Relaxed surfaces of Sb2SiO5 (P21/c)

Miller indices refer to the conventional cell with roughly a = 11.0 Å, b = 4.3 Å, c = 13.5 Å, beta = 117.3°. A slab's termination, or an adsorbate's site, needn't be the most stable one. Unless it was free, the lattice is the bulk crystal's, which may come from another functional.

A (100) slab (40 O, 16 Sb and 8 Si atoms), relaxed in r2SCAN:
64
Lattice="4.2557 0 0 0 13.4708 0 0 0 30.2075" pbc="T T F"
O 2.599 3.511 7.149
O 0.471 4.901 7.147
O 3.784 10.246 7.149
O 1.657 11.636 7.147
Sb 0.373 2.913 7.172
Sb 2.501 5.498 7.171
Sb 1.755 9.649 7.172
Sb 3.882 12.233 7.171
O 0.346 2.741 9.098
O 2.471 5.676 9.097
O 1.782 9.477 9.098
O 3.913 12.411 9.097
O 2.13 0.841 9.472
O 4.254 7.576 9.472
Si 1.064 1.834 10.217
Si 3.189 6.582 10.217
Si 1.064 8.569 10.217
Si 3.195 13.317 10.217
O 0.002 0.84 10.969
O 2.126 7.575 10.969
O 1.775 2.753 11.332
O 3.9 5.662 11.331
O 0.352 9.488 11.332
O 2.484 12.397 11.331
Sb 1.742 2.921 13.259
O 3.773 3.519 13.301
O 1.644 4.907 13.29
Sb 3.869 5.512 13.261
Sb 0.386 9.657 13.259
O 2.611 10.255 13.301
O 0.484 11.643 13.29
Sb 2.514 12.247 13.261
Sb 1.741 1.224 16.946
O 3.772 1.828 16.917
O 1.645 3.216 16.907
Sb 3.87 3.814 16.948
Sb 0.387 7.959 16.946
O 2.612 8.563 16.917
O 0.483 9.951 16.907
Sb 2.514 10.549 16.948
O 1.772 1.074 18.876
O 3.903 3.982 18.875
O 0.356 7.809 18.876
O 2.48 10.718 18.875
O 2.129 5.895 19.239
O 4.254 12.631 19.239
Si 1.061 0.153 19.99
Si 3.192 4.902 19.99
Si 1.067 6.889 19.99
Si 3.192 11.637 19.99
O 0.002 5.895 20.735
O 2.126 12.63 20.735
O 0.343 1.06 21.111
O 2.474 3.994 21.109
O 1.785 7.795 21.111
O 3.91 10.729 21.109
Sb 0.373 1.238 23.036
Sb 2.501 3.822 23.035
Sb 1.754 7.973 23.036
Sb 3.883 10.558 23.035
O 2.599 1.835 23.06
O 0.471 3.224 23.058
O 3.785 8.57 23.06
O 1.656 9.96 23.058

A (101) slab (40 O, 16 Sb and 8 Si atoms), relaxed in r2SCAN with the first 24 atoms held:
64
Lattice="4.2557 0 0 0 20.9203 0 0 0 27.148" pbc="T T F"
O 4.254 13.087 11.343
Sb 0.38 7.886 11.479
Si 1.062 14.316 11.534
O 2.478 11.228 11.914
O 0.35 15.649 12.09
Si 3.19 12.561 12.471
Sb 2.508 18.991 12.525
O 2.126 13.79 12.661
O 0.49 18.466 12.831
O 0.353 8.641 13.262
Sb 3.876 4.23 13.427
O 2.617 17.243 13.479
O 1.639 3.678 13.669
Sb 0.379 16.691 13.721
O 3.903 12.279 13.886
O 3.766 2.455 14.317
O 2.13 7.13 14.487
Sb 1.748 1.929 14.623
Si 1.066 8.359 14.677
O 3.906 5.271 15.058
O 1.778 9.692 15.234
Si 3.193 6.604 15.614
Sb 3.875 13.034 15.669
O 0.002 7.833 15.805
Sb 0.255 1.885 6.63
Sb 3.908 16.241 7.105
O 2.531 2.11 7.192
O 0.427 0.111 7.405
O 1.677 15.709 7.393
O 3.803 14.478 8.027
Sb 1.773 13.943 8.306
O 2.208 19.293 8.327
O 0.395 2.848 8.369
O 3.945 17.324 8.703
Si 1.157 20.457 8.742
Sb 2.249 2.584 9.116
Si 3.247 18.596 9.389
O 1.89 0.725 9.594
O 0.077 19.769 9.733
O 1.784 14.603 10.122
Sb 2.505 10.184 10.286
O 0.482 9.633 10.533
O 2.508 18.19 10.758
O 2.61 8.405 11.177
O 1.646 12.515 15.971
O 1.748 2.73 16.39
O 3.774 11.287 16.615
Sb 1.75 10.737 16.862
O 2.472 6.317 17.026
O 4.179 1.151 17.415
O 2.365 20.195 17.554
Si 1.009 2.324 17.759
Sb 2.006 18.336 18.032
Si 3.099 0.463 18.406
O 0.311 3.596 18.445
O 2.048 1.627 18.821
Sb 2.483 6.977 18.842
O 3.86 18.072 18.779
O 0.453 6.442 19.121
O 3.829 20.81 19.743
O 2.578 5.211 19.755
Sb 0.348 4.679 20.043
O 1.725 18.81 19.956
Sb 4.001 19.035 20.518
